Relaxed surfaces of MgBi2O6 (P42/mnm)

Miller indices refer to the conventional cell with roughly a = 4.8 Å, c = 9.7 Å. A slab's termination, or an adsorbate's site, needn't be the most stable one. Unless it was free, the lattice is the bulk crystal's, which may come from another functional.

A (110) slab (12 Bi, 6 Mg and 36 O atoms), relaxed in r2SCAN+rVV10 with the first 21 atoms held:
54
Lattice="6.8208 0 0 0 9.749 0 0 0 24.6912" pbc="T T F"
O 3.41 3.262 10.64
O 3.41 6.487 10.64
O 3.41 0 10.672
O 0 0 11.394
O 0 3.262 11.425
O 0 6.487 11.425
Mg 3.41 0 12.738
Bi 0 1.627 12.738
O 2.098 1.612 12.738
O 4.723 1.612 12.738
Bi 3.41 3.248 12.738
Mg 0 4.874 12.738
O 2.066 4.874 12.738
O 4.755 4.874 12.738
Bi 3.41 6.501 12.738
Bi 0 8.122 12.738
O 2.098 8.137 12.738
O 4.723 8.137 12.738
O 0 0 14.082
O 0 3.262 14.051
O 0 6.487 14.051
O 0 2.045 6.454
O 0 3.171 6.92
O 3.41 9.748 7.938
O 3.41 3.224 8.019
O 3.41 6.533 8.011
O 1.322 4.91 9.144
O 5.499 4.91 9.144
Bi 3.41 1.63 9.228
Mg 3.41 4.883 9.189
O 1.26 8.15 9.186
Bi 3.41 8.12 9.221
O 5.561 8.15 9.186
O 1.28 1.56 9.27
O 5.541 1.56 9.27
Bi 0 3.207 9.337
Bi 0 6.523 9.393
Mg 0 9.745 9.405
O 3.41 6.474 14.793
O 3.41 3.24 14.889
O 3.41 9.743 14.914
Mg 0 0.053 16.066
Bi 0 3.236 16.095
Mg 3.41 4.941 16.09
Bi 3.41 1.642 16.222
Bi 0 6.578 16.248
Bi 3.41 8.021 16.153
O 1.237 1.618 16.415
O 5.584 1.618 16.415
O 1.372 8.371 16.407
O 5.448 8.371 16.407
O 1.424 4.643 16.495
O 5.397 4.643 16.495
O 3.41 6.495 17.421

A (106) slab (28 Bi, 14 Mg and 84 O atoms), relaxed in r2SCAN+rVV10 with the first 48 atoms held:
126
Lattice="4.823 0 0 0 30.5362 0 0 0 25.2338" pbc="T T F"
Bi 2.412 1.347 10.773
Mg 2.412 11.525 10.771
Bi 2.412 21.703 10.769
O 3.34 5.56 11.08
O 3.34 15.73 11.056
O 3.362 25.892 11.075
O 0.951 10.14 11.238
O 0.928 30.472 11.233
O 0.928 20.302 11.257
Bi 0 4.149 11.539
Bi 0 14.329 11.543
Mg 0 24.507 11.541
O 3.872 8.338 11.845
O 3.895 18.542 11.849
O 3.895 28.713 11.826
O 1.483 2.748 12.027
O 1.483 12.919 12.003
O 1.461 23.123 12.008
Mg 2.412 6.954 12.311
Bi 2.412 17.132 12.309
Bi 2.412 27.312 12.313
O 3.34 0.989 12.619
O 3.34 11.16 12.595
O 3.362 21.321 12.615
O 0.951 5.57 12.777
O 0.928 15.731 12.797
O 0.928 25.902 12.773
Bi 0 9.759 13.083
Mg 0 19.937 13.081
Bi 0 30.115 13.079
O 3.872 3.768 13.384
O 3.895 13.972 13.389
O 3.895 24.143 13.365
O 1.483 8.348 13.543
O 1.461 18.552 13.547
O 1.483 28.714 13.566
Bi 2.412 12.562 13.849
Mg 2.412 2.383 13.851
Bi 2.412 22.741 13.853
O 3.34 6.589 14.135
O 3.362 16.751 14.154
O 3.34 26.955 14.159
O 0.951 0.999 14.317
O 0.928 11.16 14.336
O 0.928 21.331 14.312
Bi 0 5.188 14.623
Mg 0 15.366 14.621
Bi 0 25.544 14.619
O 1.964 14.351 7.024
O 3.957 2.051 7.203
O 0.432 5.924 7.543
Bi 2.751 0.517 7.577
O 4.35 5.023 7.717
O 2.947 14.9 7.694
O 4.565 27.832 7.682
Bi 2.581 10.113 7.817
O 3.135 25.032 7.852
O 0.702 28.72 8.005
O 0.794 19.297 8.135
Mg 2.655 19.277 8.126
O 0.842 9.116 8.156
Bi 0.162 13.246 8.428
Bi 4.693 23.329 8.466
Mg 0.084 2.964 8.586
O 3.556 27.955 8.673
O 3.427 7.753 8.764
O 1.709 11.859 8.782
O 3.509 17.679 8.799
O 1.482 1.611 8.894
O 1.639 22.293 8.959
Bi 2.4 5.901 9.179
Mg 2.421 16.123 9.338
Bi 2.356 26.125 9.291
O 3.471 0.01 9.524
O 3.451 20.402 9.493
O 0.943 14.747 9.649
O 0.665 25.01 9.592
O 3.481 10.245 9.656
O 1.073 4.29 9.769
Bi 0.007 8.676 9.998
Bi 0.008 18.848 9.956
Mg 4.805 29.108 10.026
O 3.831 2.803 10.272
O 3.933 12.936 10.288
O 3.906 23.14 10.37
O 1.47 27.689 10.412
O 1.299 7.131 10.509
O 1.359 17.375 10.518
O 3.822 9.503 14.926
O 3.76 19.737 14.916
O 3.774 29.802 14.865
O 1.448 13.951 15.039
O 1.524 3.795 15.097
O 1.438 24.142 15.083
Bi 2.429 8.042 15.418
Bi 2.437 18.205 15.376
Mg 2.429 28.385 15.404
O 1.028 26.977 15.7
O 3.173 1.863 15.79
O 3.352 12.304 15.778
O 1.17 16.549 15.764
O 3.235 22.438 15.755
O 0.963 6.632 15.851
Mg 4.705 10.933 16.024
Bi 0.012 0.582 16.131
Bi 0.053 21.009 16.188
O 4.037 4.813 16.544
O 4.135 15.047 16.642
O 4.04 25.266 16.591
O 1.093 9.407 16.701
O 1.058 19.058 16.685
Mg 2.529 24.057 16.699
O 1.066 29.506 16.813
Bi 2.434 13.871 16.883
Bi 2.297 3.335 16.984
O 3.29 17.803 17.228
O 3.21 28.102 17.18
Mg 4.557 6.539 17.291
O 3.159 7.748 17.278
O 0.668 1.937 17.475
O 1.109 11.487 17.542
O 1.82 10.299 17.553
Bi 0.264 16.938 17.57
Bi 0.262 27.541 17.568
O 0.855 24.515 17.977
O 1.219 23.262 18.067

A (106) slab (28 Bi, 14 Mg and 84 O atoms), relaxed in r2SCAN+rVV10 with the first 48 atoms held:
126
Lattice="4.823 0 0 0 30.5362 0 0 0 25.2338" pbc="T T F"
Bi 2.412 1.347 10.773
Mg 2.412 11.525 10.771
Bi 2.412 21.703 10.769
O 3.34 5.56 11.08
O 3.34 15.73 11.056
O 3.362 25.892 11.075
O 0.951 10.14 11.238
O 0.928 30.472 11.233
O 0.928 20.302 11.257
Bi 0 4.149 11.539
Bi 0 14.329 11.543
Mg 0 24.507 11.541
O 3.872 8.338 11.845
O 3.895 18.542 11.849
O 3.895 28.713 11.826
O 1.483 2.748 12.027
O 1.483 12.919 12.003
O 1.461 23.123 12.008
Mg 2.412 6.954 12.311
Bi 2.412 17.132 12.309
Bi 2.412 27.312 12.313
O 3.34 0.989 12.619
O 3.34 11.16 12.595
O 3.362 21.321 12.615
O 0.951 5.57 12.777
O 0.928 15.731 12.797
O 0.928 25.902 12.773
Bi 0 9.759 13.083
Mg 0 19.937 13.081
Bi 0 30.115 13.079
O 3.872 3.768 13.384
O 3.895 13.972 13.389
O 3.895 24.143 13.365
O 1.483 8.348 13.543
O 1.461 18.552 13.547
O 1.483 28.714 13.566
Bi 2.412 12.562 13.849
Mg 2.412 2.383 13.851
Bi 2.412 22.741 13.853
O 3.34 6.589 14.135
O 3.362 16.751 14.154
O 3.34 26.955 14.159
O 0.951 0.999 14.317
O 0.928 11.16 14.336
O 0.928 21.331 14.312
Bi 0 5.188 14.623
Mg 0 15.366 14.621
Bi 0 25.544 14.619
O 1.989 14.32 7.027
O 3.957 2.054 7.201
O 0.432 5.924 7.541
Bi 2.748 0.524 7.575
O 4.35 5.023 7.716
O 2.948 14.908 7.695
O 4.549 27.845 7.671
Bi 2.583 10.111 7.817
O 3.137 25.034 7.85
O 0.703 28.707 8.002
O 0.794 19.296 8.135
Mg 2.655 19.277 8.126
O 0.843 9.114 8.156
Bi 0.16 13.24 8.43
Bi 4.692 23.326 8.465
Mg 0.083 2.966 8.586
O 3.555 27.959 8.673
O 3.427 7.755 8.763
O 1.706 11.854 8.786
O 3.509 17.68 8.8
O 1.482 1.614 8.894
O 1.638 22.29 8.958
Bi 2.4 5.901 9.179
Mg 2.419 16.124 9.339
Bi 2.356 26.121 9.293
O 3.471 0.011 9.519
O 3.452 20.403 9.492
O 0.943 14.744 9.647
O 0.664 25.008 9.59
O 3.484 10.247 9.656
O 1.072 4.292 9.769
Bi 0.008 8.676 9.997
Bi 0.008 18.848 9.956
Mg 4.804 29.108 10.029
O 3.83 2.804 10.27
O 3.933 12.935 10.29
O 3.905 23.141 10.368
O 1.471 27.688 10.408
O 1.299 7.132 10.51
O 1.358 17.375 10.518
O 3.817 9.507 14.925
O 3.758 19.741 14.919
O 3.771 29.801 14.86
O 1.444 13.951 15.034
O 1.527 3.799 15.098
O 1.435 24.134 15.086
Bi 2.432 8.039 15.414
Bi 2.439 18.205 15.375
Mg 2.426 28.388 15.406
O 1.033 26.978 15.689
O 3.176 1.858 15.788
O 0.959 6.64 15.849
O 3.343 12.306 15.783
O 1.18 16.542 15.769
O 3.244 22.443 15.753
Mg 4.7 10.939 16.021
Bi 0.014 0.57 16.134
Bi 0.053 21.021 16.188
O 4.035 4.818 16.541
O 4.135 15.055 16.632
O 4.038 25.292 16.581
O 1.088 9.41 16.695
O 1.048 19.047 16.685
Mg 2.543 24.07 16.7
O 1.064 29.495 16.813
Bi 2.435 13.894 16.876
Bi 2.298 3.324 16.985
O 3.287 17.806 17.229
O 3.209 28.11 17.181
Mg 4.554 6.54 17.291
O 3.162 7.757 17.276
O 0.666 1.938 17.471
O 1.812 10.296 17.552
O 1.1 11.477 17.556
Bi 0.276 16.967 17.57
Bi 0.246 27.498 17.559
O 0.937 24.481 18.027
O 1.298 23.225 18.105

A (104) slab (20 Bi, 10 Mg and 60 O atoms), relaxed in r2SCAN+rVV10 with the first 36 atoms held:
90
Lattice="4.823 0 0 0 21.6155 0 0 0 25.086" pbc="T T F"
O 1.483 4.544 10.493
Bi 0 11.634 10.539
O 3.362 18.707 10.604
O 0.951 7.444 10.834
Bi 2.412 14.517 10.899
O 3.895 21.607 10.945
O 1.483 10.303 11.196
O 3.34 2.888 11.33
Mg 0 17.403 11.263
O 0.928 13.2 11.581
Bi 2.412 20.289 11.627
O 3.872 5.747 11.692
O 1.461 16.099 11.922
Bi 0 1.557 11.986
O 3.34 8.647 12.033
O 0.928 18.959 12.283
Mg 2.412 4.443 12.35
O 3.895 11.543 12.418
O 1.483 0.24 12.668
Bi 0 7.329 12.715
O 3.362 14.402 12.779
O 0.951 3.139 13.009
Bi 2.412 10.213 13.074
O 3.895 17.302 13.12
O 1.483 5.999 13.371
Mg 0 13.099 13.438
O 3.34 20.198 13.505
O 0.928 8.895 13.756
Bi 2.412 15.985 13.802
O 3.872 1.442 13.867
O 1.461 11.795 14.097
O 3.34 4.342 14.208
Bi 0 18.868 14.162
Mg 2.412 0.139 14.526
O 0.928 14.654 14.458
O 3.895 7.238 14.593
O 1.906 1.622 7.348
O 3.923 14.251 7.29
O 1.241 0.578 7.378
Bi 2.604 6.745 7.462
O 3.156 17.168 7.584
Bi 0.185 10.019 7.654
O 0.777 6.01 7.931
O 3.774 20.183 7.934
O 1.772 8.784 8.075
Mg 2.419 13.239 8.119
Bi 4.62 15.867 8.312
O 3.582 1.574 8.385
O 1.063 11.727 8.479
O 3.507 4.596 8.634
Bi 2.539 18.834 8.707
O 1.462 14.677 9.02
O 0.822 17.591 9.144
Mg 4.716 21.576 9.056
O 3.447 7.275 9.243
Bi 2.464 2.914 9.465
O 3.973 10.048 9.464
O 1.427 20.376 9.737
Bi 4.818 5.809 9.854
O 3.341 12.919 9.85
O 0.889 1.661 10.054
Mg 2.431 8.738 10.174
O 3.893 15.843 10.247
O 1.472 17.522 14.814
Bi 4.796 3.036 14.908
O 3.438 10.174 14.92
O 0.92 20.427 15.169
Bi 2.411 5.968 15.304
O 1.566 1.771 15.408
O 4.046 12.921 15.495
Mg 0.069 8.837 15.612
O 3.269 15.794 15.722
O 0.982 4.532 15.95
Bi 2.345 11.716 15.975
O 3.889 18.668 16.05
O 1.154 7.307 16.311
Bi 0.15 14.658 16.361
O 2.967 21.511 16.642
O 1.053 10.263 16.691
Mg 2.317 17.424 16.661
O 4.122 2.626 16.83
O 3.195 5.658 17.15
O 1.631 13.276 17.096
Bi 0.165 20.124 17.137
Mg 0.226 5.844 17.171
Bi 2.335 1.74 17.326
O 3.388 8.886 17.372
O 0.806 16.178 17.453
O 2.758 9.902 17.689
O 1.506 18.747 17.834

A (105) slab (24 Bi, 12 Mg and 72 O atoms), relaxed in r2SCAN+rVV10 with the first 42 atoms held:
108
Lattice="4.823 0 0 0 26.0112 0 0 0 25.306" pbc="T T F"
O 1.461 2.3 10.789
Bi 2.412 6.499 10.845
O 0.951 15.305 10.789
Bi 0 19.505 10.845
O 3.34 10.723 10.902
O 3.895 23.729 10.902
O 0.928 5.119 11.388
Bi 0 9.343 11.444
O 1.483 18.124 11.388
Bi 2.412 22.348 11.444
O 3.362 0.537 11.501
O 3.872 13.542 11.501
O 1.483 7.973 12.014
Mg 2.412 12.188 12.049
O 0.928 20.978 12.014
Mg 0 25.194 12.049
O 3.895 3.398 12.084
O 3.34 16.403 12.084
O 0.951 10.834 12.596
O 1.461 23.839 12.596
Bi 2.412 2.028 12.653
O 3.34 6.252 12.71
Bi 0 15.033 12.653
O 3.895 19.257 12.71
O 0.928 0.647 13.196
O 1.483 13.653 13.196
Bi 0 4.871 13.252
O 3.872 9.071 13.309
Bi 2.412 17.877 13.252
O 3.362 22.077 13.309
O 1.483 3.501 13.821
O 0.928 16.507 13.821
Mg 2.412 7.717 13.856
O 3.34 11.932 13.891
Mg 0 20.722 13.856
O 3.895 24.937 13.891
O 0.951 6.362 14.404
O 1.461 19.368 14.404
O 3.34 1.78 14.517
Bi 0 10.562 14.461
O 3.895 14.786 14.517
Bi 2.412 23.568 14.461
O 4.05 6.682 7.227
Bi 4.783 2.249 7.302
O 3.118 19.727 7.265
O 1.598 1.129 7.747
Bi 4.635 18.537 7.706
Bi 2.427 5.527 7.773
O 3.2 9.473 7.775
O 4.035 22.501 7.819
O 2.4 14.675 7.903
O 1.115 14.998 8.069
O 0.781 3.965 8.199
Mg 4.642 8.138 8.446
O 3.966 12.313 8.388
O 3.557 25.481 8.399
Mg 2.555 21.156 8.459
O 3.233 15.339 8.873
O 1.454 6.918 8.989
Bi 2.552 10.86 9.022
O 0.913 19.841 8.992
Bi 4.726 23.889 9.04
O 3.886 2.226 9.154
O 0.836 9.683 9.524
O 1.566 22.643 9.532
Bi 2.432 0.762 9.611
Bi 4.812 13.751 9.616
O 3.295 5.039 9.655
O 3.881 17.984 9.665
O 1.615 12.479 10.037
Mg 0.003 3.694 10.197
O 0.988 25.348 10.162
O 3.87 7.896 10.303
Mg 2.448 16.658 10.317
O 3.338 20.873 10.318
O 1.462 9.138 14.972
O 0.958 22.115 14.99
Bi 0.027 0.419 15.081
O 3.445 17.684 15.08
O 3.864 4.659 15.155
Bi 2.479 13.398 15.157
Mg 2.359 3.471 15.62
O 0.949 11.983 15.613
Mg 4.798 16.253 15.672
O 1.465 24.859 15.728
O 4.046 20.296 15.933
O 3.221 7.339 15.985
O 1.427 14.904 16.12
Bi 0.16 6.118 16.291
O 3.912 10.164 16.348
Bi 2.35 19.069 16.254
O 3.341 23.148 16.402
O 1.636 1.725 16.73
O 1.338 4.632 16.903
Bi 2.201 9.041 16.886
Bi 0.175 21.931 16.871
O 3.341 13.073 17
O 1.324 17.52 17.082
Mg 4.772 11.697 17.295
O 4.037 16.136 17.484
O 1.617 20.54 17.522
Mg 2.216 24.361 17.499
O 0.803 7.634 17.566
O 3.015 0.187 17.66
O 2.004 1.112 17.848
Bi 2.172 15.621 17.935
O 1.473 10.485 18.062
O 0.772 23.269 18.227

A (102) slab (24 Bi, 12 Mg and 72 O atoms), relaxed in r2SCAN+rVV10 with the first 42 atoms held:
108
Lattice="9.646 0 0 0 13.7146 0 0 0 24.7453" pbc="T T F"
O 1.483 3.568 10.563
O 6.306 3.568 10.563
Bi 0 12.631 10.658
Bi 4.823 12.631 10.658
O 3.362 7.958 10.764
O 8.185 7.958 10.764
O 0.951 0.741 11.127
O 5.774 0.741 11.127
Bi 2.412 9.783 11.233
Bi 7.235 9.783 11.233
O 3.895 5.131 11.328
O 8.718 5.131 11.328
O 1.483 11.598 11.723
O 6.306 11.598 11.723
Mg 0 6.93 11.803
Mg 4.823 6.93 11.803
O 3.34 2.262 11.882
O 8.163 2.262 11.882
O 0.928 8.729 12.277
O 5.751 8.729 12.277
Bi 2.412 4.078 12.373
Bi 7.235 4.078 12.373
O 3.872 13.119 12.478
O 8.695 13.119 12.478
O 1.461 5.903 12.841
O 6.284 5.903 12.841
Bi 0 1.229 12.947
Bi 4.823 1.229 12.947
O 3.34 10.292 13.043
O 8.163 10.292 13.043
O 0.928 3.045 13.437
O 5.751 3.045 13.437
Mg 2.412 12.091 13.517
Mg 7.235 12.091 13.517
O 3.895 7.423 13.596
O 8.718 7.423 13.596
O 1.483 0.176 13.991
O 6.306 0.176 13.991
Bi 0 9.239 14.087
Bi 4.823 9.239 14.087
O 3.362 4.565 14.193
O 8.185 4.565 14.193
O 7.866 0.602 6.851
Bi 9.527 2.274 7.159
O 3.444 10.071 7.166
O 8.177 10.952 7.215
O 3.813 8.784 7.496
O 0.71 4.197 7.673
O 6.502 4.645 7.914
O 8.766 8.242 7.868
Bi 7.556 12.676 7.905
Bi 2.389 13.115 7.861
O 1.471 1.242 8.148
O 7.642 5.33 8.24
O 3.487 5.71 8.334
Mg 9.449 10.028 8.481
Mg 4.877 10.257 8.528
O 5.631 12.192 8.63
O 0.733 12.167 8.721
Bi 2.422 7.409 8.917
O 8.622 2.641 9.013
O 4.038 2.768 8.981
Bi 7.307 7.434 8.97
O 6.344 9.314 9.35
O 1.448 9.377 9.419
Bi 4.794 4.547 9.452
Bi 9.602 4.492 9.532
O 3.297 13.669 9.635
O 8.027 13.609 9.686
O 0.758 6.432 9.841
O 5.706 6.514 9.947
Mg 2.521 1.872 9.971
O 3.873 10.863 10.121
O 8.628 10.866 10.129
Mg 7.252 1.766 10.182
O 0.964 11.072 14.48
O 5.776 11.085 14.522
Bi 7.235 6.377 14.691
O 8.801 1.754 14.758
Bi 2.365 6.35 14.764
O 4.006 1.669 14.853
O 6.332 8.278 15.027
Mg 4.694 3.562 15.108
O 1.443 8.231 15.148
Mg 0.25 3.589 15.205
O 5.651 5.263 15.548
O 8.126 12.489 15.503
O 3.187 12.574 15.559
O 0.923 5.361 15.735
Bi 2.287 0.757 15.792
O 3.819 9.856 15.847
Bi 7.231 0.672 15.859
O 8.74 9.758 15.92
O 1.638 2.532 16.35
Bi 0.237 11.563 16.344
Bi 4.976 11.551 16.386
O 3.435 7.032 16.53
Mg 2.391 8.884 16.715
Mg 7.155 8.953 16.691
O 7.3 6.908 16.832
O 0.78 13.454 16.931
O 5.596 13.347 16.984
O 4.496 3.653 17.229
Bi 5.281 6.079 17.407
O 6.052 10.294 17.535
O 1.391 10.406 17.508
O 5.658 3.102 17.746
O 6.569 4.033 17.996

A (102) slab (24 Bi, 12 Mg and 72 O atoms), relaxed in r2SCAN+rVV10 with the first 42 atoms held:
108
Lattice="9.646 0 0 0 13.7146 0 0 0 24.6494" pbc="T T F"
O 1.483 3.568 10.563
O 6.306 3.568 10.563
Bi 0 12.631 10.658
Bi 4.823 12.631 10.658
O 3.362 7.958 10.764
O 8.185 7.958 10.764
O 0.951 0.741 11.127
O 5.774 0.741 11.127
Bi 2.412 9.783 11.233
Bi 7.235 9.783 11.233
O 3.895 5.131 11.328
O 8.718 5.131 11.328
O 1.483 11.598 11.723
O 6.306 11.598 11.723
Mg 0 6.93 11.803
Mg 4.823 6.93 11.803
O 3.34 2.262 11.882
O 8.163 2.262 11.882
O 0.928 8.729 12.277
O 5.751 8.729 12.277
Bi 2.412 4.078 12.373
Bi 7.235 4.078 12.373
O 3.872 13.119 12.478
O 8.695 13.119 12.478
O 1.461 5.903 12.841
O 6.284 5.903 12.841
Bi 0 1.229 12.947
Bi 4.823 1.229 12.947
O 3.34 10.292 13.043
O 8.163 10.292 13.043
O 0.928 3.045 13.437
O 5.751 3.045 13.437
Mg 2.412 12.091 13.517
Mg 7.235 12.091 13.517
O 3.895 7.423 13.596
O 8.718 7.423 13.596
O 1.483 0.176 13.991
O 6.306 0.176 13.991
Bi 0 9.239 14.087
Bi 4.823 9.239 14.087
O 3.362 4.565 14.193
O 8.185 4.565 14.193
O 3.485 9.963 7.208
Bi 4.821 2.339 7.309
Bi 9.583 2.251 7.335
O 8.34 11.21 7.26
O 3.791 8.654 7.532
O 5.64 4.205 7.618
O 0.859 4.052 7.664
Bi 7.306 12.881 7.681
O 8.712 8.362 7.802
Bi 2.444 12.963 7.897
O 1.569 1.161 8.12
O 6.368 1.392 8.208
O 3.347 5.69 8.419
O 8.06 5.48 8.489
Mg 9.429 10.136 8.455
Mg 4.893 10.19 8.59
O 5.614 12.074 8.734
O 0.942 12.002 8.867
Bi 2.438 7.446 8.962
Bi 7.448 7.381 8.963
O 3.842 2.814 9.085
O 8.761 2.688 9.163
O 6.352 9.231 9.373
O 1.427 9.303 9.397
Bi 4.833 4.648 9.486
Bi 9.635 4.588 9.505
O 8.209 13.614 9.487
O 3.354 13.692 9.606
O 0.862 6.463 9.923
O 5.738 6.53 9.867
Mg 7.211 1.723 10.038
Mg 2.406 1.772 10.071
O 3.842 10.834 10.142
O 8.694 10.806 10.206
O 0.957 11.039 14.523
O 5.776 11.042 14.518
Bi 2.477 6.407 14.714
Bi 7.301 6.407 14.712
O 3.993 1.68 14.797
O 8.822 1.68 14.802
Mg 4.648 3.504 15.115
Mg 9.472 3.507 15.116
O 1.309 8.107 15.156
O 6.134 8.109 15.153
O 3.222 12.437 15.468
O 8.045 12.435 15.47
Bi 2.35 0.576 15.893
Bi 7.177 0.576 15.893
O 3.8 9.745 15.86
O 8.626 9.742 15.865
O 1.222 4.704 15.961
O 6.048 4.697 15.961
Bi 0.124 11.464 16.387
Bi 4.947 11.467 16.385
O 3.146 6.932 16.511
O 7.963 6.929 16.512
O 1.996 3.715 16.679
O 6.819 3.718 16.69
Mg 2.319 8.794 16.724
Mg 7.141 8.793 16.724
O 3.265 3.945 16.76
O 8.089 3.944 16.764
O 0.672 13.296 16.977
O 5.496 13.298 16.976
O 1.289 10.267 17.503
O 6.108 10.267 17.499
